Relaxed structures from a DFT study of these cases:
- solid Zn(C10H22N2)Cl2 (C10H22N2 has SMILES CN(C)C1CCCCC1N(C)C); molecular crystal, 4 formula units per primitive cell, an ordered model of a disordered crystal
- gaseous Zn(C10H22N2)Cl2 (C10H22N2 has SMILES CN(C)C1CCCCC1N(C)C); 4 formula units per primitive cell, an ordered model of a disordered crystal

They can include metastable forms, forms that only their symmetry keeps from distorting, and reference structures, such as a clean host or a free molecule. Many lattices were held, and may come from another functional.

The crystal (Zn(C10H22N2)Cl2), relaxed in rev-vdW-DF2 with the lattice free:
{"group": "P2_1/c", "cell": {"a": 7.879, "b": 14.454, "c": 12.996, "beta": 108.11}, "sites": [["C", "4e", 0.0162, 0.6897, 0.3846], ["C", "4e", 0.1029, 0.133, 0.3366], ["C", "4e", 0.1658, 0.0712, 0.437], ["C", "4e", 0.1996, 0.5272, 0.9052], ["C", "4e", 0.2321, 0.2092, 0.7007], ["C", "4e", 0.2374, 0.1338, 0.2725], ["C", "4e", 0.2779, 0.0347, 0.2438], ["C", "4e", 0.3392, 0.5258, 0.8456], ["C", "4e", 0.3959, 0.5538, 0.62], ["C", "4e", 0.4053, 0.5529, 0.2556], ["Cl", "4e", 0.1221, 0.085, 0.9153], ["Cl", "4e", 0.4788, 0.7379, 0.4536], ["H", "4e", 0.0264, 0.6062, 0.2156], ["H", "4e", 0.0437, 0.725, 0.4631], ["H", "4e", 0.06, 0.6174, 0.4005], ["H", "4e", 0.064, 0.0717, 0.4793], ["H", "4e", 0.074, 0.5576, 0.8519], ["H", "4e", 0.0806, 0.2045, 0.3594], ["H", "4e", 0.0932, 0.7242, 0.3379], ["H", "4e", 0.1536, 0.005, 0.1886], ["H", "4e", 0.1723, 0.1815, 0.7606], ["H", "4e", 0.1891, 0.167, 0.6267], ["H", "4e", 0.2461, 0.5726, 0.9769], ["H", "4e", 0.2598, 0.5631, 0.5648], ["H", "4e", 0.29, 0.1001, 0.4934], ["H", "4e", 0.3257, 0.5602, 0.3112], ["H", "4e", 0.3495, 0.0047, 0.6992], ["H", "4e", 0.3623, 0.1654, 0.3249], ["H", "4e", 0.3672, 0.5969, 0.8247], ["H", "4e", 0.3783, 0.2053, 0.7337], ["H", "4e", 0.3955, 0.6175, 0.2094], ["H", "4e", 0.4307, 0.613, 0.6762], ["H", "4e", 0.4651, 0.0021, 0.4012], ["H", "4e", 0.4909, 0.5524, 0.5736], ["N", "4e", 0.1789, 0.1936, 0.1723], ["N", "4e", 0.4069, 0.0348, 0.1792], ["Zn", "4e", 0.3128, 0.1425, 0.0677]]}

A free molecule (10 C, 2 Cl, 22 H, 2 N and 1 Zn atoms), relaxed in rev-vdW-DF2:
37
pbc="F F F"
H -1.572 3.429 -1.133
H 0.114 2.945 -1.379
H -1.337 1.938 -3.157
H -2.35 1.179 -1.918
H -1.899 1.635 0.532
H -0.573 2.699 1.031
H -0.653 -0.438 -2.839
H 0.643 0.682 -2.384
H 1.98 0.962 2.247
H 1.014 0.391 3.622
H 0.556 1.921 2.813
H -1.117 -0.697 3.245
H -1.896 -0.6 1.664
H -1.679 0.898 2.641
H 1.849 -1.211 -2.39
H 2.623 -2.081 -1.024
H 2.402 -0.334 -0.918
H -0.203 -2.571 -2.293
H -0.91 -2.936 -0.669
H 0.699 -3.551 -1.097
H 1.1 1.074 0.178
H -1.288 -0.727 -0.455
Cl -0.423 -3.362 2.159
Cl 3.148 -1.665 1.859
C -0.891 2.563 -1.118
C -1.319 1.513 -2.141
C -0.87 1.947 0.282
C -0.361 0.323 -2.096
C 0.962 0.905 2.653
C -1.227 -0.067 2.353
C 1.947 -1.26 -1.292
C 0.013 -2.702 -1.217
C 0.066 0.731 0.372
C -0.29 -0.319 -0.701
N 0.108 0.116 1.74
N 0.64 -1.495 -0.637
Zn 0.995 -1.835 1.467
